Crystal record: Ag2NiF4 (Cmce)

Ag2NiF4 was built from Ag2PdF4 (Cmce; itself a constructed crystal) by replacing Pd by Ni.

PBEsol: plane-wave DFT (VASP), gave the structure
G0W0@r2SCAN: many-body GW (VASP), at the PBEsol geometry
PBEsol0: hybrid DFT (VASP), at the PBEsol geometry

Computing times, on virtual CPUs of a shared Intel Xeon server
Method | k-points | One run
PBEsol (VASP) | 4×4×4 | not given
PBEsol0 (VASP) | 2×2×2 | not given
HSE06 (Quantum ESPRESSO) | 2×2×2 | 5.7 min on 16 CPUs
G0W0@r2SCAN (VASP) | 2×2×2 | not given
evGW0@r2SCAN (VASP) | 2×2×2 | not given
PBEsol+DMFT (w2dynamics) | 6×6×6 | not given
One run is the wall time to compute the 14-atom cell from scratch, at fixed geometry with those k-points, plus any analysis of its bands, orbitals and charges, which differs between methods. DMFT's k-points and times are for primitive cells, which can have fewer atoms, and one run covers its bands and all the iterations of its loop.

A machine-learned potential finds that this structure, once disturbed, distorts and gains at least 89 meV per atom. The G0W0@r2SCAN gap is rough, as its basis and k-mesh aren't fully converged. The properties listed below are for a state with no moment on Ni. PBEsol0 is a global hybrid on PBEsol.

data_Ag2NiF4
_symmetry_space_group_name_H-M 'Cmce'
_symmetry_Int_Tables_number 64
_cell_length_a 8.612
_cell_length_b 8.188
_cell_length_c 5.915
_cell_angle_alpha 90
_cell_angle_beta 90
_cell_angle_gamma 90
loop_
_atom_site_label
_atom_site_fract_x
_atom_site_fract_y
_atom_site_fract_z
F1 0.2104 0 0
F2 0 0.3236 0.3165
Ni1 0 0 0
Ag1 0.25 0.2323 0.25

Ni has 4 F at 1.81 Å; Ag has 6 F at 2.31 to 2.67 Å.

Property | Method and value
Band gap (eV) | PBEsol gives 0.99, G0W0@r2SCAN gives 2.70, PBEsol0 gives 3.83
Formation energy (eV/atom) | PBEsol gives −1.121
Volume per atom (Å³) | PBEsol gives 14.90

In PBEsol the gap is nearly direct; the valence edge is mainly Ni d; the conduction edge is mainly Ni d and F p. The self-consistent evGW0@r2SCAN in the program VASP gives a band gap of 3.00 eV. r2SCAN in the program VASP has no result, as its relaxation didn't settle in 14 steps. The machine-learned potential MACE-MPA-0 has no result, as it relaxes the parent to another structure. Dynamical mean-field theory (PBEsol+DMFT in w2dynamics; U = 8.9 eV and J = 0.93 eV on Ni d; a static U of 12 eV on F p) describes the paramagnet at 600 K. Such results depend on U and J, and a gap is typically 0.6 eV off. The paramagnet is an insulator, whose states are 1% Ni d just below the gap and 6% just above. It has a gap of about 1.8 eV and unscreened d moments of up to 1.9 μB.